Relaxed structures: In0.5625Al0.4375As/In0.8125Ga0.1875As0.4375Sb0.5625 on InAs(001)

Each layer is strained to the substrate's lattice, and an alloy is one quasirandom cell.

Bulk In0.8125Ga0.1875As0.4375Sb0.5625, strained in its (001) plane (7 As, 3 Ga, 13 In and 9 Sb atoms), relaxed in r2SCAN+rVV10:
32
Lattice="8.6069 0 0 0 8.6069 0 0 0 12.8476" pbc="T T T"
In 0.073 4.362 0.662
In 8.6 8.545 0.772
In 4.218 4.385 0.865
In 4.337 8.521 0.974
As 2.083 4.343 2.354
Sb 6.51 4.416 2.446
As 6.526 8.467 2.448
As 2.107 8.573 2.353
In 2.132 2.154 3.818
In 6.464 2.034 3.935
In 2.052 6.461 3.914
Ga 6.557 6.552 4.011
Sb 4.367 6.499 5.489
As 8.541 6.512 5.474
Sb 0.037 2.124 5.62
Sb 4.257 2.111 5.625
In 8.587 4.458 7.101
In 0.076 8.472 7.226
In 4.322 4.358 7.251
In 4.199 8.547 7.372
Sb 2.094 4.408 8.908
Sb 6.515 4.407 8.944
As 2.082 8.479 8.93
Sb 6.498 8.517 8.943
In 2.054 2.043 10.444
Ga 2.056 6.545 10.45
In 6.566 2.157 10.564
Ga 6.558 6.466 10.557
As 0.034 6.492 11.921
Sb 4.278 6.495 11.921
As 0.039 2.118 12.133
Sb 4.284 2.116 12.137

A superlattice of the two layers (11 Al, 35 As, 4 Ga, 33 In and 13 Sb atoms), relaxed in r2SCAN:
96
Lattice="8.6069 0 0 0 8.6069 0 0 0 36.34" pbc="T T T"
In 8.559 4.42 0.649
Al 4.339 4.354 0.742
In 8.579 8.497 0.764
In 4.318 8.577 0.799
As 2.224 4.445 2.062
As 6.374 4.324 2.183
As 2.136 8.49 2.278
As 6.459 8.6 2.36
In 2.144 2.225 3.551
Al 6.451 2.209 3.562
Al 2.165 6.4 3.574
Al 6.436 6.409 3.575
As 8.601 6.338 4.857
As 4.303 6.35 4.881
As 4.41 2.256 4.961
As 8.491 2.264 4.967
Al 4.334 4.332 6.322
Al 8.57 4.336 6.325
In 4.336 8.579 6.33
In 8.564 8.57 6.338
As 2.151 4.304 7.572
As 6.45 4.417 7.688
As 2.158 0.008 7.79
As 6.438 8.506 7.907
In 2.172 2.224 9.211
In 6.436 2.222 9.213
In 2.172 6.392 9.201
Al 6.437 6.396 9.204
As 8.496 6.419 10.573
As 0 2.173 10.691
As 4.418 6.321 10.654
As 4.305 2.273 10.773
In 4.346 8.566 12.098
In 8.557 8.564 12.112
Al 4.338 4.333 12.157
In 8.57 4.333 12.178
As 2.259 4.408 13.534
As 6.345 4.299 13.65
As 2.155 8.494 13.554
As 6.445 -0.001 13.701
Al 2.175 6.454 14.929
In 2.192 2.143 14.952
Al 6.426 2.16 14.983
Al 6.433 6.441 14.959
As 0.009 6.446 16.205
As 8.509 2.143 16.317
As 4.295 6.471 16.256
As 4.414 2.127 16.416
In 0.02 4.328 17.785
In 4.277 4.357 17.833
In 8.576 8.563 17.816
In 4.344 8.538 17.899
As 2.134 4.319 19.336
As 2.132 8.593 19.328
Sb 6.473 4.403 19.544
As 6.489 8.465 19.464
In 2.161 2.151 20.83
In 2.081 6.461 20.886
In 6.441 2.003 20.986
Ga 6.546 6.568 21.049
Sb 4.357 6.504 22.525
As 8.567 6.515 22.468
Sb 0.05 2.119 22.621
Sb 4.248 2.102 22.681
In 8.592 4.458 24.104
In 0.078 8.473 24.237
In 4.324 4.361 24.287
In 4.188 8.537 24.419
Sb 2.087 4.408 25.935
Sb 6.53 4.409 25.968
As 2.068 8.479 25.962
Sb 6.503 8.518 25.967
In 2.059 2.043 27.475
Ga 2.049 6.547 27.478
In 6.571 2.158 27.599
Ga 6.571 6.469 27.585
Sb 4.278 6.497 28.937
As 0.04 6.501 28.962
As 0.047 2.107 29.169
Sb 4.284 2.116 29.175
In 0.084 4.359 30.532
In 4.201 4.397 30.739
In 0.001 8.545 30.683
In 4.334 8.51 30.853
As 2.078 4.362 32.249
Sb 6.512 4.427 32.284
As 6.512 8.468 32.344
As 2.123 8.561 32.27
In 2.154 2.164 33.704
In 6.451 2.067 33.787
In 2.057 6.46 33.858
Ga 6.56 6.529 33.884
Sb 4.403 6.403 35.409
As 8.509 6.5 35.384
Sb 0.024 2.116 35.464
Sb 4.28 2.227 35.513
